Relaxed structures from a DFT study of these cases:
- Cu in place of one Si atom in the top plane of the Si-terminated ZrSi2(021) surface; axes c < a < b
- Cu in place of one Si atom 0.4 Å below the Si-terminated ZrSi2(021) surface; axes c < a < b
- Cu in place of one Si atom 5.3 Å below the Si-terminated ZrSi2(021) surface; axes c < a < b
- Cu in place of one Si atom 5.6 Å below the Si-terminated ZrSi2(021) surface; axes c < a < b

They can include metastable forms, forms that only their symmetry keeps from distorting, and reference structures, such as a clean host or a free molecule. Many lattices were held, and may come from another functional. Learned potentials proposed many of the starting structures, and made any amorphous part.

A slab (1 Cu, 31 Si and 16 Zr atoms), relaxed in rev-vdW-DF2 with the first 16 atoms held:
48
Lattice="8.4584 0 0 -1.6152 7.2137 0 0 0 25.7" pbc="T T F"
Si 7.926 1.775 5.5
Si 7.119 5.381 5.5
Si 4.59 1.028 5.852
Si 3.782 4.634 5.852
Zr 1.922 0.43 6.544
Zr 1.115 4.037 6.544
Zr 6.049 3.248 6.8
Zr 5.241 6.855 6.8
Si 3.381 2.651 7.493
Si 2.574 6.258 7.493
Si 0.045 1.904 7.844
Si -0.763 5.511 7.844
Si 6.331 1.417 8.789
Si 5.524 5.024 8.789
Si 2.995 0.67 9.141
Si 2.187 4.277 9.141
Zr 0.327 0.073 9.842
Zr -0.48 3.681 9.842
Zr 4.463 2.893 10.141
Zr 3.656 6.502 10.14
Si 1.799 2.299 10.798
Si 0.993 5.905 10.797
Si 6.894 1.544 11.131
Si 6.083 5.152 11.133
Si 4.754 1.065 12.128
Si 3.926 4.67 12.119
Si 1.393 0.315 12.459
Si 0.59 3.921 12.456
Zr 6.379 3.322 13.113
Zr 5.57 6.935 13.118
Zr 2.872 2.528 13.424
Zr 2.059 6.158 13.425
Si 0.199 1.94 14.087
Si -0.613 5.55 14.079
Si 5.361 1.204 14.502
Si 4.566 4.812 14.459
Si 2.402 4.324 15.402
Si 3.219 0.73 15.487
Si 7.426 3.557 15.79
Si 6.637 7.172 15.817
Zr 4.753 3.011 16.43
Zr 3.974 6.522 16.427
Zr 0.487 5.763 16.638
Zr 1.257 2.211 16.652
Si 7.104 1.593 17.308
Si 6.349 5.207 17.287
Cu 3.574 0.801 17.831
Si 2.64 4.378 17.758

A slab (1 Cu, 31 Si and 16 Zr atoms), relaxed in rev-vdW-DF2 with the first 16 atoms held:
48
Lattice="8.4584 0 0 -1.6152 7.2137 0 0 0 25.7" pbc="T T F"
Si 7.926 1.775 5.5
Si 7.119 5.381 5.5
Si 4.59 1.028 5.852
Si 3.782 4.634 5.852
Zr 1.922 0.43 6.544
Zr 1.115 4.037 6.544
Zr 6.049 3.248 6.8
Zr 5.241 6.855 6.8
Si 3.381 2.651 7.493
Si 2.574 6.258 7.493
Si 0.045 1.904 7.844
Si -0.763 5.511 7.844
Si 6.331 1.417 8.789
Si 5.524 5.024 8.789
Si 2.995 0.67 9.141
Si 2.187 4.277 9.141
Zr 0.322 0.071 9.848
Zr -0.488 3.678 9.846
Zr 4.456 2.902 10.143
Zr 3.658 6.491 10.138
Si 1.795 2.297 10.786
Si 0.992 5.903 10.774
Si 6.904 1.545 11.141
Si 6.096 5.153 11.144
Si 4.742 1.056 12.084
Si 3.959 4.682 12.137
Si 0.571 3.936 12.447
Si 1.389 0.298 12.45
Zr 6.372 3.317 13.132
Zr 5.571 6.933 13.134
Zr 2.872 2.534 13.409
Zr 2.043 6.145 13.405
Si 0.291 1.964 13.956
Si -0.619 5.536 14.139
Si 5.166 1.149 14.413
Si 4.565 4.817 14.497
Si 3.114 0.696 15.428
Si 2.365 4.323 15.39
Cu 7.074 1.581 15.559
Si 6.67 6.939 15.947
Si 7.384 3.776 15.957
Zr 4.665 2.988 16.431
Zr 3.872 6.498 16.457
Zr 1.266 2.19 16.6
Zr 0.513 5.791 16.738
Si 6.244 5.186 17.529
Si 2.615 4.328 17.73
Si 3.502 0.828 17.757

A slab (1 Cu, 31 Si and 16 Zr atoms), relaxed in rev-vdW-DF2 with the first 16 atoms held:
48
Lattice="8.4584 0 0 -1.6152 7.2137 0 0 0 25.7" pbc="T T F"
Si 7.926 1.775 5.5
Si 7.119 5.381 5.5
Si 4.59 1.028 5.852
Si 3.782 4.634 5.852
Zr 1.922 0.43 6.544
Zr 1.115 4.037 6.544
Zr 6.049 3.248 6.8
Zr 5.241 6.855 6.8
Si 3.381 2.651 7.493
Si 2.574 6.258 7.493
Si 0.045 1.904 7.844
Si -0.763 5.511 7.844
Si 6.331 1.417 8.789
Si 5.524 5.024 8.789
Si 2.995 0.67 9.141
Si 2.187 4.277 9.141
Zr 0.314 0.073 9.782
Zr -0.49 3.677 9.827
Zr 4.461 2.893 10.123
Zr 3.657 6.5 10.126
Si 1.782 2.26 10.822
Si 0.961 5.933 10.825
Si 6.923 1.521 11.151
Si 6.141 5.195 11.155
Si 4.694 1.052 12.113
Si 3.964 4.676 12.112
Cu 1.38 0.311 12.414
Si 0.57 3.915 12.44
Zr 6.354 3.315 13.103
Zr 5.498 6.918 13.14
Zr 2.86 2.584 13.416
Zr 2.071 6.097 13.421
Si 0.211 1.886 14.013
Si -0.622 5.597 14.014
Si 5.325 1.205 14.483
Si 4.532 4.793 14.488
Si 3.133 0.706 15.346
Si 2.373 4.316 15.417
Si 7.427 3.556 15.716
Si 6.59 7.163 15.785
Zr 3.874 6.56 16.442
Zr 4.69 2.943 16.458
Zr 1.251 2.174 16.672
Zr 0.444 5.775 16.669
Si 7.105 1.62 17.278
Si 6.315 5.169 17.264
Si 3.394 0.758 17.695
Si 2.6 4.372 17.75

A slab (1 Cu, 31 Si and 16 Zr atoms), relaxed in rev-vdW-DF2 with the first 16 atoms held:
48
Lattice="8.4584 0 0 -1.6152 7.2137 0 0 0 25.7" pbc="T T F"
Si 7.926 1.775 5.5
Si 7.119 5.381 5.5
Si 4.59 1.028 5.852
Si 3.782 4.634 5.852
Zr 1.922 0.43 6.544
Zr 1.115 4.037 6.544
Zr 6.049 3.248 6.8
Zr 5.241 6.855 6.8
Si 3.381 2.651 7.493
Si 2.574 6.258 7.493
Si 0.045 1.904 7.844
Si -0.763 5.511 7.844
Si 6.331 1.417 8.789
Si 5.524 5.024 8.789
Si 2.995 0.67 9.141
Si 2.187 4.277 9.141
Zr 0.339 0.077 9.807
Zr -0.499 3.676 9.812
Zr 4.47 2.895 10.13
Zr 3.657 6.502 10.12
Si 1.81 2.294 10.754
Si 0.994 5.914 10.754
Si 6.111 5.198 11.146
Si 6.913 1.508 11.15
Si 4.701 1.035 12.124
Si 3.928 4.69 12.104
Si 0.573 3.916 12.368
Zr 6.277 3.307 13.078
Zr 5.53 6.912 13.165
Zr 2.819 2.57 13.394
Zr 2.019 6.097 13.404
Si 0.066 2.138 13.99
Si -0.644 5.315 13.987
Cu 1.257 0.284 14.371
Si 5.363 1.204 14.5
Si 4.48 4.793 14.485
Si 3.241 0.737 15.438
Si 2.308 4.3 15.394
Si 7.368 3.55 15.76
Si 6.438 7.125 16.052
Zr 4.648 2.945 16.466
Zr 3.805 6.535 16.456
Zr 1.212 2.159 16.669
Zr 0.407 5.775 16.677
Si 7.046 1.668 17.386
Si 6.286 5.102 17.383
Si 2.531 4.354 17.74
Si 3.359 0.757 17.767

A slab (1 Cu, 31 Si and 16 Zr atoms), relaxed in rev-vdW-DF2 with the first 16 atoms held:
48
Lattice="8.4584 0 0 -1.6152 7.2137 0 0 0 25.7" pbc="T T F"
Si 7.926 1.775 5.5
Si 7.119 5.381 5.5
Si 4.59 1.028 5.852
Si 3.782 4.634 5.852
Zr 1.922 0.43 6.544
Zr 1.115 4.037 6.544
Zr 6.049 3.248 6.8
Zr 5.241 6.855 6.8
Si 3.381 2.651 7.493
Si 2.574 6.258 7.493
Si 0.045 1.904 7.844
Si -0.763 5.511 7.844
Si 6.331 1.417 8.789
Si 5.524 5.024 8.789
Si 2.995 0.67 9.141
Si 2.187 4.277 9.141
Zr -0.498 3.666 9.848
Zr 0.311 0.08 9.85
Zr 4.457 2.922 10.114
Zr 3.662 6.472 10.113
Si 1.809 2.283 10.815
Si 0.996 5.925 10.816
Si 6.762 1.513 11.131
Si 6.082 5.153 11.14
Cu 4.713 1.057 12.13
Si 3.936 4.67 12.148
Si 1.374 0.317 12.461
Si 0.55 3.906 12.459
Zr 6.341 3.33 13.129
Zr 5.54 6.91 13.136
Zr 2.815 2.552 13.451
Zr 2.015 6.11 13.451
Si 0.152 1.929 14.086
Si -0.65 5.537 14.083
Si 5.227 1.173 14.408
Si 4.538 4.805 14.526
Si 3.154 0.708 15.434
Si 2.36 4.318 15.432
Si 7.379 3.549 15.801
Si 6.571 7.157 15.804
Zr 4.678 2.926 16.472
Zr 3.861 6.568 16.468
Zr 1.235 2.171 16.69
Zr 0.421 5.774 16.688
Si 7.086 1.59 17.3
Si 6.273 5.189 17.313
Si 3.371 0.753 17.776
Si 2.581 4.369 17.764
